Relaxed structures: I4/mmm VNi3(101) on Pm-3m LaAlO3(110)

3 cells of VNi3(101) on 2 of LaAlO3(110), with [13-1] along [1-11]; the film is strained by +2.1% and −4.6% in the plane and +0.7% along its normal. The learned potential PET-MAD placed the film on the substrate, for up to three pairs of terminations. DFT then relaxed up to 6 Å on each side of the interface, with the rest of the substrate held and the rest of the film rigid, and the same atoms of each slab alone.

The interface (14 Al, 14 La, 36 Ni, 42 O and 12 V atoms), relaxed in r2SCAN+rVV10:
118
Lattice="3.7748 5.3384 0 -3.7748 5.3384 0 0 0 44.8" pbc="T T F"
O -1.887 4.324 6.892
O 1.888 4.324 6.892
O 0.001 2.529 7.792
O 0.001 7.867 7.792
La 0.001 5.275 7.856
La 0.001 10.613 7.856
Al -1.886 2.825 7.965
Al 1.889 2.824 7.965
O -1.886 6.617 9.101
O 1.889 6.617 9.101
O -1.887 3.895 9.418
O 1.887 3.895 9.418
O 0 0.019 10.576
La -0.002 2.647 10.601
Al -1.887 5.342 10.575
Al 1.888 5.342 10.575
O 0 5.357 10.576
La -0.002 7.986 10.601
O -1.887 6.718 11.869
O 1.888 6.718 11.869
O -1.885 4.064 11.984
O 1.89 4.064 11.984
La 0 0 13.252
Al -1.887 2.669 13.252
O 0 2.669 13.252
Al 1.887 2.669 13.252
La 0 5.338 13.252
O 0 8.008 13.252
O -1.887 4.004 14.587
O 1.887 4.004 14.587
O -1.887 6.673 14.587
O 1.887 6.673 14.587
O 0 0 15.921
La 0 2.669 15.921
Al -1.887 5.338 15.921
O 0 5.338 15.921
Al 1.887 5.338 15.921
La 0 8.008 15.921
O -1.887 4.004 17.256
O 1.887 4.004 17.256
O -1.887 6.673 17.256
O 1.887 6.673 17.256
La 0 0 18.59
Al -1.887 2.669 18.59
O 0 2.669 18.59
Al 1.887 2.669 18.59
La 0 5.338 18.59
O 0 8.008 18.59
O -1.888 4.043 19.883
O 1.891 4.035 19.896
O -1.888 6.711 19.97
O 1.887 6.714 19.982
O -0.001 0.014 21.248
O 0.003 5.355 21.246
La 0.009 2.65 21.254
Al -1.896 5.329 21.254
Al 1.898 5.326 21.272
La -0.011 8.021 21.26
O -1.892 3.939 22.496
O 1.873 3.93 22.531
O -1.876 6.571 22.714
O 1.897 6.561 22.746
O -0.01 2.642 23.811
O 0.017 7.966 23.845
Al -1.86 2.722 23.85
Al 1.863 2.678 23.923
La -0.01 5.333 23.853
La 0.014 10.652 24.04
O -1.815 4.117 25.13
O 2.009 4.044 25.181
Ni 1.028 8.244 26.296
Ni 1.04 5.159 26.4
Ni -2.766 6.741 26.388
V -1.446 4.929 26.879
V -1.406 8.516 26.893
V 2.52 6.767 27.24
Ni 0.181 3.249 27.844
Ni 0.063 6.733 27.821
Ni 0.145 10.24 27.806
Ni -2.124 3.188 28.631
Ni 1.673 4.979 28.691
Ni -2.16 6.743 28.703
Ni -0.639 4.974 29.409
Ni -0.632 8.517 29.406
Ni -0.637 1.418 29.487
V 0.882 3.194 30.239
V -2.894 4.965 30.225
V 0.855 6.744 30.203
Ni -1.397 3.194 31.008
Ni 2.386 4.967 31.022
Ni -1.396 6.747 31.009
Ni 0.104 1.411 31.805
Ni 0.104 4.97 31.805
Ni 0.104 8.529 31.805
Ni 1.622 3.19 32.594
Ni -2.152 4.969 32.594
Ni 1.623 6.749 32.594
V -0.644 3.191 33.366
V 3.131 4.97 33.366
V -0.644 6.749 33.366
Ni 0.875 1.411 34.165
Ni 0.875 4.97 34.165
Ni 0.875 8.529 34.165
Ni -1.406 4.971 34.913
Ni 2.369 6.75 34.913
Ni -1.406 8.529 34.913
Ni 0.093 3.191 35.681
Ni 0.093 6.75 35.681
Ni 0.093 10.309 35.681
V -2.156 3.192 36.588
V 1.619 4.971 36.588
V -2.156 6.751 36.588
Ni -0.679 1.412 37.193
Ni -0.679 4.971 37.193
Ni -0.679 8.53 37.193
Ni 0.791 3.19 38.002
Ni -2.984 4.969 38.002
Ni 0.791 6.749 38.002

The strained slab of I4/mmm VNi3(101) alone (36 Ni and 12 V atoms), relaxed in r2SCAN+rVV10:
48
Lattice="3.7748 5.3384 0 -3.7748 5.3384 0 0 0 25.6" pbc="T T F"
Ni 1 1.421 6.95
Ni 0.999 4.98 6.95
Ni 0.999 8.539 6.95
V -1.315 4.98 7.74
V 2.459 6.76 7.74
V -1.315 8.539 7.74
Ni 0.147 3.2 8.391
Ni 0.147 6.759 8.391
Ni 0.147 10.319 8.391
Ni -2.11 3.201 9.243
Ni 1.665 4.98 9.243
Ni -2.11 6.76 9.243
Ni -0.609 1.421 10.039
Ni -0.608 4.98 10.039
Ni -0.608 8.539 10.039
V 0.891 3.2 10.833
V -2.884 4.98 10.833
V 0.891 6.76 10.833
Ni -1.378 3.2 11.608
Ni 2.397 4.98 11.608
Ni -1.378 6.76 11.608
Ni 0.122 1.421 12.405
Ni 0.122 4.98 12.405
Ni 0.122 8.539 12.405
Ni 1.641 3.2 13.194
Ni -2.134 4.979 13.194
Ni 1.641 6.759 13.194
V -0.626 3.201 13.966
V 3.149 4.98 13.966
V -0.626 6.76 13.966
Ni 0.894 1.422 14.766
Ni 0.894 4.981 14.766
Ni 0.894 8.54 14.766
Ni -1.388 4.981 15.514
Ni 2.387 6.76 15.514
Ni -1.388 8.54 15.514
Ni 0.111 3.201 16.282
Ni 0.111 6.76 16.282
Ni 0.111 10.319 16.282
V -2.138 3.202 17.189
V 1.637 4.982 17.189
V -2.138 6.761 17.189
Ni -0.661 1.422 17.793
Ni -0.661 4.981 17.793
Ni -0.661 8.54 17.793
Ni 0.809 3.2 18.603
Ni -2.966 4.979 18.603
Ni 0.809 6.759 18.603

The interface (14 Al, 14 La, 36 Ni, 42 O and 12 V atoms), relaxed in r2SCAN+rVV10:
118
Lattice="3.7748 5.3384 0 -3.7748 5.3384 0 0 0 44.8" pbc="T T F"
O -1.887 4.324 6.717
O 1.888 4.324 6.717
O 0.001 2.529 7.617
O 0.001 7.867 7.617
La 0.001 5.275 7.681
La 0.001 10.613 7.681
Al -1.886 2.825 7.791
Al 1.889 2.824 7.791
O -1.886 6.617 8.925
O 1.889 6.617 8.925
O -1.887 3.895 9.243
O 1.887 3.895 9.243
O 0 0.019 10.401
La -0.002 2.647 10.427
Al -1.887 5.342 10.4
Al 1.888 5.342 10.4
O 0 5.357 10.401
La -0.002 7.986 10.427
O -1.887 6.718 11.695
O 1.888 6.718 11.695
O -1.885 4.064 11.809
O 1.89 4.064 11.809
La 0 0 13.077
Al -1.887 2.669 13.077
O 0 2.669 13.077
Al 1.887 2.669 13.077
La 0 5.338 13.077
O 0 8.008 13.077
O -1.887 4.004 14.412
O 1.887 4.004 14.412
O -1.887 6.673 14.412
O 1.887 6.673 14.412
O 0 0 15.746
La 0 2.669 15.746
Al -1.887 5.338 15.746
O 0 5.338 15.746
Al 1.887 5.338 15.746
La 0 8.008 15.746
O -1.887 4.004 17.081
O 1.887 4.004 17.081
O -1.887 6.673 17.081
O 1.887 6.673 17.081
La 0 0 18.415
Al -1.887 2.669 18.415
O 0 2.669 18.415
Al 1.887 2.669 18.415
La 0 5.338 18.415
O 0 8.008 18.415
O -1.886 4.049 19.699
O 1.885 4.034 19.718
O -1.882 6.704 19.782
O 1.883 6.714 19.822
O -0.004 0.016 21.081
La 0.034 2.662 21.078
Al -1.889 5.325 21.07
O 0.005 5.338 21.099
Al 1.889 5.314 21.117
La -0.033 7.995 21.079
O -1.908 3.933 22.307
O 1.916 3.892 22.335
O -1.895 6.575 22.496
O 1.893 6.513 22.621
O -0.013 2.634 23.645
Al -1.893 2.699 23.604
O 0.013 7.913 23.687
Al 1.891 2.699 23.77
La -3.712 5.349 23.799
La -0.09 5.323 23.82
O -1.915 3.931 24.924
O 1.896 4.319 24.906
V -1.757 3.38 26.634
V 1.897 4.907 26.645
V -1.801 6.845 26.643
Ni -0.416 1.45 27.218
Ni -0.365 5.084 27.358
Ni -0.358 8.604 27.44
Ni 1.14 6.844 28.035
Ni 1.097 3.227 28.064
Ni -2.657 5.072 28.055
Ni -1.119 3.268 28.947
Ni 2.645 5.052 28.937
Ni -1.114 6.823 28.961
V 0.366 1.48 29.7
V 0.391 5.061 29.726
V 0.386 8.599 29.739
Ni 1.884 3.261 30.498
Ni -1.887 5.051 30.498
Ni 1.89 6.827 30.497
Ni -0.383 3.266 31.292
Ni 3.391 5.047 31.291
Ni -0.383 6.825 31.299
Ni 1.11 5.045 32.083
Ni -2.665 6.825 32.083
Ni 1.11 8.604 32.083
V -1.138 5.046 32.87
V 2.637 6.825 32.87
V -1.138 8.605 32.87
Ni 0.375 3.267 33.634
Ni -3.4 5.046 33.634
Ni 0.375 6.825 33.634
Ni -1.891 3.267 34.424
Ni 1.884 5.047 34.424
Ni -1.891 6.826 34.424
Ni -0.396 1.486 35.179
Ni -0.395 5.045 35.179
Ni -0.396 8.604 35.179
V 1.116 3.266 36.033
V -2.659 5.046 36.033
V 1.116 6.825 36.033
Ni -1.132 3.266 36.767
Ni 2.642 5.045 36.767
Ni -1.133 6.825 36.767
Ni 0.345 1.487 37.545
Ni 0.345 5.046 37.545
Ni 0.345 8.605 37.545
Ni 1.818 3.266 38.173
Ni -1.957 5.045 38.173
Ni 1.818 6.825 38.173

The strained slab of I4/mmm VNi3(101) alone (36 Ni and 12 V atoms), relaxed in r2SCAN+rVV10:
48
Lattice="3.7748 5.3384 0 -3.7748 5.3384 0 0 0 25.6" pbc="T T F"
V -1.786 3.212 7.067
V 1.99 4.991 7.067
V -1.785 6.771 7.067
Ni -0.368 1.432 7.662
Ni -0.368 4.991 7.662
Ni -0.368 8.55 7.662
Ni 1.127 3.211 8.422
Ni -2.648 4.991 8.422
Ni 1.127 6.77 8.421
Ni -1.126 3.212 9.267
Ni 2.649 4.991 9.267
Ni -1.126 6.771 9.267
V 0.387 1.432 10.07
V 0.387 4.991 10.07
V 0.387 8.55 10.07
Ni 1.898 3.211 10.847
Ni -1.877 4.991 10.847
Ni 1.898 6.77 10.847
Ni -0.373 3.211 11.623
Ni 3.401 4.991 11.623
Ni -0.373 6.77 11.623
Ni 1.12 4.99 12.424
Ni -2.655 6.77 12.424
Ni 1.12 8.55 12.424
V -1.127 4.991 13.21
V 2.647 6.771 13.21
V -1.127 8.55 13.21
Ni 0.385 3.212 13.975
Ni -3.39 4.991 13.975
Ni 0.385 6.771 13.975
Ni -1.881 3.212 14.764
Ni 1.894 4.992 14.764
Ni -1.881 6.771 14.764
Ni -0.385 1.432 15.52
Ni -0.385 4.99 15.52
Ni -0.385 8.55 15.52
V 1.126 3.212 16.374
V -2.648 4.991 16.374
V 1.126 6.771 16.374
Ni -1.122 3.211 17.107
Ni 2.653 4.991 17.107
Ni -1.122 6.77 17.107
Ni 0.356 1.432 17.886
Ni 0.356 4.991 17.886
Ni 0.356 8.55 17.886
Ni 1.829 3.211 18.514
Ni -1.946 4.991 18.514
Ni 1.829 6.77 18.514

The interface (14 Al, 14 La, 36 Ni, 42 O and 12 V atoms), relaxed in r2SCAN+rVV10:
118
Lattice="3.7748 5.3384 0 -3.7748 5.3384 0 0 0 44.8" pbc="T T F"
O -1.887 4.324 6.728
O 1.888 4.324 6.728
O 0.001 2.529 7.629
O 0.001 7.867 7.629
La 0.001 5.275 7.693
La 0.001 10.613 7.693
Al -1.886 2.825 7.802
Al 1.889 2.824 7.802
O -1.886 6.617 8.937
O 1.889 6.617 8.937
O -1.887 3.895 9.254
O 1.887 3.895 9.254
O 0 0.019 10.413
La -0.002 2.647 10.438
Al -1.887 5.342 10.412
Al 1.888 5.342 10.412
O 0 5.357 10.413
La -0.002 7.986 10.438
O -1.887 6.718 11.706
O 1.888 6.718 11.706
O -1.885 4.064 11.82
O 1.89 4.064 11.82
La 0 0 13.088
Al -1.887 2.669 13.088
O 0 2.669 13.088
Al 1.887 2.669 13.088
La 0 5.338 13.088
O 0 8.008 13.088
O -1.887 4.004 14.423
O 1.887 4.004 14.423
O -1.887 6.673 14.423
O 1.887 6.673 14.423
O 0 0 15.757
La 0 2.669 15.757
Al -1.887 5.338 15.757
O 0 5.338 15.757
Al 1.887 5.338 15.757
La 0 8.008 15.757
O -1.887 4.004 17.092
O 1.887 4.004 17.092
O -1.887 6.673 17.092
O 1.887 6.673 17.092
La 0 0 18.427
Al -1.887 2.669 18.427
O 0 2.669 18.427
Al 1.887 2.669 18.427
La 0 5.338 18.427
O 0 8.008 18.427
O -1.886 4.069 19.697
O 1.887 4.062 19.706
O -1.882 6.728 19.824
O 1.882 6.73 19.835
O -0.001 0.036 21.099
La 0.014 2.663 21.084
Al -1.889 5.334 21.101
Al 1.89 5.331 21.12
O 0.001 5.355 21.118
La -0.017 7.998 21.082
O -1.914 3.903 22.274
O 1.908 3.884 22.286
O 1.89 6.547 22.627
O -1.885 6.568 22.597
Al -1.892 2.747 23.639
O -0.002 2.605 23.702
Al 1.89 2.772 23.73
O 0.001 7.898 23.763
La -3.721 5.347 23.854
La -0.023 5.329 23.86
O -1.889 4.119 24.822
O 1.9 4.304 24.786
Ni -1.612 3.443 26.489
Ni 2.084 4.974 26.49
Ni -1.678 6.892 26.472
Ni -0.208 1.521 27.228
Ni -0.189 5.185 27.335
Ni -0.174 8.627 27.322
V 1.232 3.292 27.908
V -2.526 5.149 27.904
V 1.288 6.897 27.936
Ni -1.016 3.337 28.802
Ni 2.746 5.106 28.792
Ni -1.004 6.904 28.851
Ni 0.474 1.551 29.598
Ni 0.478 5.112 29.623
Ni 0.478 8.683 29.613
Ni 1.971 3.338 30.368
Ni -1.801 5.115 30.367
Ni 1.976 6.896 30.37
V 3.486 5.116 31.149
V -0.285 6.896 31.149
V -0.287 3.336 31.153
Ni 1.213 5.117 31.96
Ni -2.562 6.896 31.96
Ni 1.213 8.675 31.96
Ni -1.047 1.558 32.747
Ni -1.047 5.117 32.747
Ni -1.047 8.676 32.747
Ni 0.457 3.335 33.524
Ni -3.318 5.115 33.524
Ni 0.457 6.894 33.524
V -1.803 3.337 34.294
V 1.972 5.117 34.294
V -1.803 6.896 34.294
Ni -0.3 1.558 35.094
Ni -0.3 5.116 35.094
Ni -0.3 8.675 35.094
Ni 1.19 3.337 35.877
Ni -2.584 5.117 35.877
Ni 1.19 6.896 35.877
Ni -1.074 3.337 36.705
Ni 2.701 5.116 36.705
Ni -1.074 6.896 36.705
V 0.403 1.557 37.404
V 0.403 5.116 37.404
V 0.403 8.675 37.404
Ni 1.852 3.335 38.152
Ni -1.923 5.115 38.152
Ni 1.852 6.894 38.152

The strained slab of I4/mmm VNi3(101) alone (36 Ni and 12 V atoms), relaxed in r2SCAN+rVV10:
48
Lattice="3.7748 5.3384 0 -3.7748 5.3384 0 0 0 25.6" pbc="T T F"
Ni -1.654 3.365 6.952
Ni 2.121 5.144 6.952
Ni -1.654 6.924 6.952
Ni -0.17 1.585 7.767
Ni -0.169 5.144 7.767
Ni -0.169 8.703 7.767
V 1.285 3.365 8.354
V -2.49 5.144 8.354
V 1.285 6.924 8.354
Ni -0.976 3.365 9.286
Ni 2.799 5.144 9.286
Ni -0.976 6.923 9.286
Ni 0.51 1.585 10.071
Ni 0.51 5.144 10.071
Ni 0.51 8.703 10.071
Ni 2.002 3.365 10.82
Ni -1.773 5.144 10.82
Ni 2.002 6.923 10.82
V -0.259 3.365 11.6
V 3.516 5.144 11.6
V -0.259 6.923 11.6
Ni 1.249 5.144 12.414
Ni -2.526 6.923 12.414
Ni 1.249 8.703 12.414
Ni -1.011 1.585 13.201
Ni -1.011 5.144 13.201
Ni -1.011 8.703 13.201
Ni 0.493 3.363 13.978
Ni -3.282 5.143 13.978
Ni 0.493 6.922 13.978
V -1.767 3.365 14.747
V 2.008 5.144 14.747
V -1.767 6.924 14.747
Ni -0.264 1.585 15.548
Ni -0.264 5.144 15.548
Ni -0.264 8.703 15.548
Ni 1.226 3.365 16.331
Ni -2.548 5.144 16.331
Ni 1.226 6.924 16.331
Ni -1.038 3.364 17.159
Ni 2.737 5.144 17.159
Ni -1.038 6.923 17.159
V 0.439 1.585 17.858
V 0.439 5.144 17.858
V 0.439 8.703 17.858
Ni 1.888 3.363 18.606
Ni -1.887 5.142 18.606
Ni 1.888 6.922 18.606
